Relaxed structures from a DFT study of a Ge dangling bond (backed by three Ge) near the interface of GeO2 on Ge(001)

They can include metastable forms and reference structures, such as a clean host or a free molecule. Learned potentials proposed many of the starting structures, and made any amorphous part.

A reaction's end (Ge124H7O63, charge +1), relaxed in HSE06:
194
Lattice="11.3532 0 0 0 11.3532 0 0.4811 -0.3806 28.5721" pbc="T T T"
O 5.001 4.833 0.136
H 4.322 9.29 0.076
O 5.8 0.545 0.58
O 8.566 8.234 0.814
O 3.149 2.825 0.853
H 11.148 5.433 1.042
Ge 7.2 1.356 1.325
Ge 2.02 7.426 1.301
Ge 9.754 9.469 1.324
Ge 1.956 1.65 1.45
Ge 4.269 4.025 1.526
Ge 10.177 4.362 1.538
Ge 3.846 9.165 1.508
Ge 7.44 7.11 1.66
Ge 0.178 8.387 2.665
Ge 3.03 11.175 2.719
Ge 8.593 11.184 2.66
Ge 0.164 2.744 2.762
Ge 5.898 2.775 2.837
Ge 2.931 5.629 2.758
Ge 5.722 8.347 2.867
Ge 8.724 5.589 3.03
Ge 10.055 1.258 4.093
Ge 4.469 1.25 4.166
Ge 1.534 4.193 4.198
Ge 1.501 9.872 4.155
Ge 7.171 9.856 4.176
Ge 7.242 4.16 4.319
Ge 4.379 6.904 4.285
Ge 10.198 7.04 4.272
Ge 3.003 2.722 5.535
Ge 8.692 2.683 5.601
Ge 2.941 8.419 5.581
Ge 8.659 8.454 5.571
Ge 11.445 11.25 5.595
Ge 5.795 5.538 5.713
Ge 0.183 5.578 5.688
Ge 5.835 11.25 5.663
Ge 1.548 1.332 6.967
Ge 10.081 4.134 7.03
Ge 7.25 7.023 7.008
Ge 4.38 9.818 7.017
Ge 10.044 9.843 7.047
Ge 7.267 1.306 7.058
Ge 4.374 4.098 7.068
Ge 1.587 7.003 7.075
Ge 2.954 -0.094 8.39
Ge 0.16 2.732 8.438
Ge 8.648 5.58 8.405
Ge 5.817 8.413 8.438
Ge 11.475 8.409 8.447
Ge 8.654 -0.103 8.496
Ge 5.828 2.709 8.46
Ge 2.989 5.562 8.481
Ge 4.369 1.297 9.837
Ge 7.239 4.179 9.832
Ge 1.564 9.836 9.826
Ge 10.103 1.321 9.877
Ge 1.552 4.146 9.891
Ge 4.424 6.988 9.879
Ge 10.048 6.978 9.855
Ge 7.211 9.826 9.893
Ge 8.68 2.793 11.234
Ge 5.74 -0.121 11.274
Ge 11.525 -0.125 11.266
Ge 2.994 2.72 11.289
Ge 5.824 5.55 11.288
Ge 11.47 5.578 11.28
Ge 2.99 8.439 11.253
Ge 8.635 8.389 11.291
Ge 7.171 1.396 12.546
Ge 1.555 7.026 12.643
Ge 1.607 1.256 12.701
Ge 4.391 4.158 12.723
Ge 10.078 4.164 12.73
Ge 7.205 6.97 12.721
Ge 10.104 9.808 12.666
Ge 4.347 9.832 12.765
Ge 8.586 -0.044 13.851
Ge 5.81 2.704 14.113
Ge 11.565 2.703 14.057
Ge 2.932 5.607 14.074
Ge 5.75 8.369 14.139
Ge 11.549 8.412 14.138
Ge 8.663 5.608 14.152
Ge 2.953 -0.116 14.268
Ge 10.056 1.232 15.305
Ge 7.286 9.867 15.296
Ge 1.602 4.125 15.493
Ge 7.178 4.187 15.52
Ge 4.482 1.264 15.631
Ge 4.223 7.037 15.605
Ge 10.152 6.977 15.565
Ge 1.514 9.807 15.754
Ge 8.939 2.925 16.636
Ge 9.119 8.945 16.573
Ge 10.815 10.783 16.745
Ge 5.986 -0.226 16.876
Ge 3.305 3.024 16.902
Ge 11.33 5.281 16.886
Ge 5.584 5.467 16.858
O 10.051 4.104 17.264
Ge 2.913 8.413 17.276
O 4.477 4.23 17.491
H 6.852 0.628 17.802
O 6.412 6.367 18.147
H 0.536 5.619 18.249
O 8.382 8.857 18.193
O 10.528 0.202 18.402
H 9.378 1.341 18.448
O 8.678 2.067 18.364
O 2.504 2.433 18.369
Ge 4.692 9.699 18.366
O 2.06 7.473 18.588
O 10.647 7.511 19.325
O 3.967 11.04 19.256
O 6.875 3.813 19.503
O 5.497 8.68 19.58
O 0.978 9.791 19.55
Ge 6.356 7.174 19.698
Ge 9.164 8.388 19.674
Ge 0.912 8.052 19.781
Ge 8.351 2.989 19.913
Ge 10.973 10.809 19.945
Ge 2.661 2.885 20.043
O 9.767 3.92 20.159
O 3.975 4.004 20.213
O 7.943 7.418 20.418
O 1.231 3.751 20.497
Ge 5.601 4.328 20.65
O 9.657 9.825 20.555
O 5.661 6.048 20.849
Ge 4.007 0.178 20.913
O 11.451 0.736 20.979
O 2.881 1.493 21.056
O 8.111 1.815 21.156
O 5.633 0.7 21.279
Ge 11.075 3.905 21.331
O 1.178 7.728 21.471
O 3.562 10.174 21.887
O 10.963 5.475 22.001
Ge 6.625 1.851 22.112
O 6.031 3.493 22.116
O 10.753 2.773 22.6
O 5.698 8.335 22.578
Ge 11.276 1.113 22.684
Ge 0.436 6.786 22.764
Ge 4.467 9.447 23.183
O 10.103 0.021 23.294
O 3.444 2.884 23.638
O 10.438 7.542 23.609
O 1.355 1.008 23.662
O 7.013 1.492 23.742
O 7.722 6.381 23.719
O 1.739 6.28 23.806
Ge 6.136 7.129 23.794
H 3.945 3.598 24.042
O 4.687 6.112 23.987
O 3.277 8.605 24.132
O 5.091 10.8 24.085
Ge 2.149 2.248 24.609
Ge 9.251 6.7 24.616
Ge 3.2 6.915 24.552
O 7.966 10.35 24.627
Ge 6.595 0.07 24.66
Ge 9.556 -0.291 24.933
O 1.015 3.527 24.924
O 10.085 5.237 25.085
O 6.066 8.215 25.169
O 10.494 9.765 25.587
H 9.524 0.957 25.79
O 2.844 1.502 26.017
Ge 11.244 4.293 25.997
O 8.741 7.599 26.034
O 6.419 0.642 26.293
O 3.064 6.652 26.269
Ge 7.105 7.994 26.54
O 1.696 10.213 26.477
O 10.365 3.007 26.798
O 0.495 7.737 26.93
Ge 11.549 9.444 26.911
Ge 2.671 0.152 27.088
O 0.836 5.106 27.227
O 6.399 6.592 27.282
Ge 1.741 6.608 27.441
O 6.904 9.437 27.495
O 4.204 10.756 27.462
Ge 5.938 10.914 27.566
O 8.109 4.338 27.678
Ge 9.35 3.22 28.223
Ge 6.94 5.403 28.446
O 10.833 9.902 28.439
O 1.794 0.658 28.506
O 8.609 1.654 28.551

A reaction's end (Ge124H7O63, charge +1), relaxed in HSE06:
194
Lattice="11.3532 0 0 0 11.3532 0 0.4811 -0.3806 28.5721" pbc="T T T"
O 5.008 4.846 0.148
H 4.341 9.301 0.083
O 5.8 0.553 0.58
O 8.577 8.247 0.825
O 3.156 2.836 0.863
H 11.161 5.434 1.036
Ge 7.2 1.359 1.324
Ge 2.029 7.435 1.295
Ge 9.763 9.484 1.331
Ge 1.967 1.658 1.459
Ge 4.277 4.035 1.535
Ge 10.188 4.368 1.54
Ge 3.858 9.174 1.51
Ge 7.452 7.121 1.667
Ge 0.194 8.4 2.666
Ge 3.047 11.185 2.724
Ge 8.601 11.197 2.666
Ge 0.178 2.756 2.77
Ge 5.911 2.785 2.841
Ge 2.941 5.643 2.762
Ge 5.735 8.359 2.874
Ge 8.742 5.601 3.033
Ge 10.069 1.269 4.099
Ge 4.488 1.26 4.172
Ge 1.551 4.205 4.205
Ge 1.519 9.881 4.159
Ge 7.187 9.867 4.185
Ge 7.26 4.171 4.32
Ge 4.394 6.913 4.29
Ge 10.218 7.052 4.275
Ge 3.023 2.734 5.539
Ge 8.71 2.697 5.606
Ge 2.96 8.43 5.587
Ge 8.68 8.465 5.574
Ge 0.111 11.261 5.596
Ge 5.814 5.549 5.716
Ge 0.203 5.592 5.694
Ge 5.856 11.264 5.672
Ge 1.572 1.34 6.967
Ge 10.103 4.145 7.035
Ge 7.274 7.034 7.008
Ge 4.402 9.828 7.021
Ge 7.291 1.324 7.069
Ge 4.397 4.109 7.072
Ge 1.608 7.014 7.084
Ge 10.068 9.853 7.051
Ge 2.981 -0.082 8.393
Ge 0.188 2.74 8.437
Ge 8.672 5.595 8.409
Ge 5.845 8.426 8.438
Ge 8.683 -0.09 8.498
Ge 5.85 2.728 8.473
Ge 3.014 5.572 8.486
Ge 0.145 8.42 8.455
Ge 4.393 1.308 9.844
Ge 7.268 4.201 9.845
Ge 1.597 9.846 9.829
Ge 10.138 1.332 9.881
Ge 1.578 4.149 9.892
Ge 4.456 7 9.877
Ge 10.072 6.986 9.864
Ge 7.241 9.839 9.89
Ge 8.717 2.809 11.235
Ge 0.212 -0.117 11.271
Ge 5.778 -0.106 11.274
Ge 3.022 2.73 11.297
Ge 5.848 5.577 11.304
Ge 11.494 5.575 11.279
Ge 3.02 8.441 11.252
Ge 8.665 8.412 11.295
Ge 7.208 1.411 12.544
Ge 1.589 7.018 12.631
Ge 1.627 1.279 12.718
Ge 4.418 4.171 12.726
Ge 10.106 4.173 12.743
Ge 7.25 6.999 12.741
Ge 10.148 9.815 12.669
Ge 4.38 9.851 12.757
Ge 8.667 0.009 13.842
Ge 11.572 2.7 14.089
Ge 5.876 2.753 14.105
Ge 2.957 5.609 14.079
Ge 11.589 8.39 14.122
Ge 8.688 5.618 14.158
Ge 5.741 8.387 14.166
Ge 2.982 -0.136 14.269
Ge 7.424 9.861 15.264
Ge 10.07 1.258 15.374
Ge 1.623 4.131 15.498
Ge 7.261 4.184 15.545
Ge 4.518 1.335 15.608
Ge 4.264 7.005 15.628
Ge 10.205 6.952 15.561
Ge 1.546 9.777 15.734
Ge 9.22 8.925 16.59
Ge 10.893 10.784 16.738
Ge 5.85 10.941 16.705
Ge 8.915 2.878 16.765
Ge 3.322 3.056 16.929
Ge 11.34 5.245 16.913
Ge 5.647 5.45 16.88
O 10.078 4.077 17.29
Ge 2.892 8.341 17.272
O 4.498 4.25 17.512
O 6.393 6.431 18.156
O 8.424 8.803 18.173
O 8.36 2.15 18.28
H 0.565 5.595 18.262
O 10.793 0.142 18.368
O 2.548 2.434 18.381
Ge 4.628 9.653 18.421
O 2.064 7.386 18.574
H 7.373 11.004 18.869
O 4.022 11.078 19.247
H 6.904 0.004 19.335
O 10.664 7.461 19.331
O 6.742 3.914 19.568
O 5.525 8.714 19.606
O 1.087 9.69 19.635
Ge 6.356 7.182 19.734
Ge 9.193 8.364 19.676
Ge 8.227 2.997 19.799
Ge 0.937 7.961 19.803
Ge 11.081 10.757 19.917
Ge 2.606 2.925 20.057
O 9.645 3.938 20.137
O 3.85 4.115 20.281
O 1.11 3.709 20.425
O 7.948 7.436 20.436
O 9.72 9.811 20.505
Ge 5.497 4.388 20.718
Ge 3.989 0.211 20.921
O 5.599 6.118 20.896
O 11.536 0.658 20.989
O 2.865 1.522 21.048
O 8.021 1.901 21.135
O 5.599 0.727 21.325
Ge 10.957 3.855 21.282
O 1.215 7.571 21.472
O 3.545 10.188 21.868
Ge 6.58 1.921 22.124
O 10.911 5.392 22.051
O 5.891 3.527 22.181
O 10.697 2.705 22.553
O 5.687 8.371 22.588
Ge 11.261 1.064 22.663
Ge 0.412 6.7 22.776
Ge 4.44 9.469 23.18
O 10.092 -0.038 23.27
O 3.399 2.863 23.632
O 10.426 7.512 23.596
O 1.313 0.989 23.689
O 6.984 1.524 23.747
O 7.692 6.391 23.716
Ge 6.109 7.146 23.79
O 1.705 6.252 23.86
H 3.925 3.561 24.034
O 4.661 6.128 23.974
O 3.238 8.611 24.102
O 5.054 10.812 24.107
Ge 3.176 6.926 24.548
Ge 2.107 2.241 24.612
Ge 9.225 6.699 24.608
O 7.931 10.368 24.624
Ge 6.567 0.098 24.651
Ge 9.534 -0.293 24.911
O 0.974 3.526 24.906
O 10.045 5.238 25.11
O 6.029 8.214 25.18
O 10.458 9.769 25.605
H 9.519 0.972 25.744
O 2.806 1.524 26.037
Ge 11.229 4.303 25.995
O 8.718 7.611 26.02
O 6.399 0.661 26.292
O 3.061 6.698 26.274
Ge 7.087 8.006 26.535
O 1.679 10.226 26.483
O 10.369 3.013 26.813
Ge 11.53 9.46 26.916
O 0.474 7.751 26.961
Ge 2.655 0.163 27.095
O 0.841 5.116 27.213
O 6.396 6.608 27.3
Ge 1.734 6.623 27.435
O 6.89 9.45 27.492
O 4.19 10.773 27.476
Ge 5.927 10.929 27.561
O 8.112 4.348 27.692
Ge 9.353 3.225 28.231
O 10.828 9.926 28.45
O 1.791 0.661 28.526
Ge 6.946 5.416 28.454
O 8.612 1.659 28.557
